Relaxed structures from a DFT study of the etch step (*Si)2SiBr2 → the surface without it + SiBr2(g) (SiBr2 leaving; once the site has reacted with 1 Br2) on Si(100)-(2×1), with one Br on each dimer atom

They can include metastable forms and reference structures, such as a clean host or a free molecule. Learned potentials proposed many of the starting structures, and made any amorphous part.

A slab (Br8H16Si55), relaxed in r2SCAN+rVV10 with the first 32 atoms held:
79
Lattice="10.8715 0 0 0 10.8715 0 0 0 25" pbc="T T F"
H 0.806 0.806 6.004
H 6.24 0.804 6
H 1.912 1.912 6.004
H 7.35 1.914 6
H 3.524 3.524 6.004
H 8.958 3.522 6
H 4.63 4.63 6.004
H 10.067 4.632 6
H 0.804 6.24 6
H 6.242 6.242 6.004
H 7.348 7.348 6.004
H 1.914 7.35 6
H 3.522 8.958 6
H 8.959 8.959 6.004
H 4.632 10.067 6
H 10.066 10.066 6.004
Si 0 0 6.927
Si 5.436 0 6.927
Si 2.718 2.718 6.927
Si 8.154 2.718 6.927
Si 0 5.436 6.927
Si 5.436 5.436 6.927
Si 2.718 8.154 6.927
Si 8.154 8.154 6.927
Si 4.077 1.359 8.286
Si 9.513 1.359 8.286
Si 1.359 4.077 8.286
Si 6.795 4.077 8.286
Si 4.077 6.795 8.286
Si 9.513 6.795 8.286
Si 1.359 9.513 8.286
Si 6.795 9.513 8.286
Si 8.134 0.02 9.644
Si 5.486 2.668 9.625
Si 10.861 2.734 9.638
Si 2.686 5.468 9.633
Si 5.42 8.165 9.638
Si 10.864 8.162 9.631
Si 8.167 5.412 9.667
Si 2.742 10.859 9.667
Si 4.097 4.057 10.847
Si 1.368 1.393 10.959
Si 1.324 6.83 11.032
Si 6.761 6.786 10.959
Si 9.497 9.529 10.955
Si 6.813 1.341 11.093
Si 9.527 4.049 11.075
Si 4.105 9.498 11.076
Si 10.866 0.037 12.27
Si 2.765 2.793 12.251
Si 5.361 5.389 12.251
Si 8.118 8.16 12.27
Si 0.016 5.44 12.434
Si 2.714 8.138 12.434
Si 8.19 2.682 12.494
Si 5.471 10.835 12.495
Si 4.026 1.414 13.683
Si 6.741 4.128 13.683
Si 1.692 4.324 13.68
Si 3.829 6.462 13.679
Si 9.421 6.818 13.684
Si 1.336 9.605 13.684
Si 9.649 1.332 13.829
Si 6.822 9.376 13.829
Si 10.484 8.542 14.846
Si 2.226 0.565 14.921
Si 0.67 2.439 14.908
Si 7.589 5.928 14.92
Si 5.715 7.483 14.908
Si 5.302 2.852 15.013
Si 8.784 10.241 15.037
Br 6.534 1.619 16.377
Br 4.047 4.11 16.38
Br 0.438 7.716 16.754
Br 2.761 0.094 17.027
Br 0.116 2.903 17.015
Br 8.061 5.394 17.026
Br 5.25 8.038 17.015
Br 8.718 10.307 17.28
